Relaxed crystal structures

Tm2CuGe2O8 (Cm), relaxed in HSE06:
{"group": "Cm", "cell": {"a": 9.369, "b": 14.871, "c": 5.104, "beta": 120.81}, "sites": [["Tm", "4b", 0, 0.1185, 0], ["Tm", "4b", -0.0046, 0.38, 0.4329], ["Cu", "4b", 0.1951, 0.2925, 0.1303], ["Ge", "2a", 0.225, 0, 0.7456], ["Ge", "2a", 0.7131, 0, 0.1183], ["Ge", "4b", 0.2487, 0.2113, 0.6887], ["O", "2a", 0.0538, 0, 0.798], ["O", "2a", 0.3963, 0, 0.115], ["O", "2a", 0.5591, 0, 0.7284], ["O", "2a", 0.9024, 0, 0.1215], ["O", "4b", 0.0759, 0.2415, 0.3227], ["O", "4b", 0.1965, 0.4058, 0.3064], ["O", "4b", 0.2194, 0.0919, 0.5181], ["O", "4b", 0.2392, 0.1703, 0.0127], ["O", "4b", 0.2494, 0.3299, 0.8349], ["O", "4b", 0.4347, 0.2288, 0.6939]]}
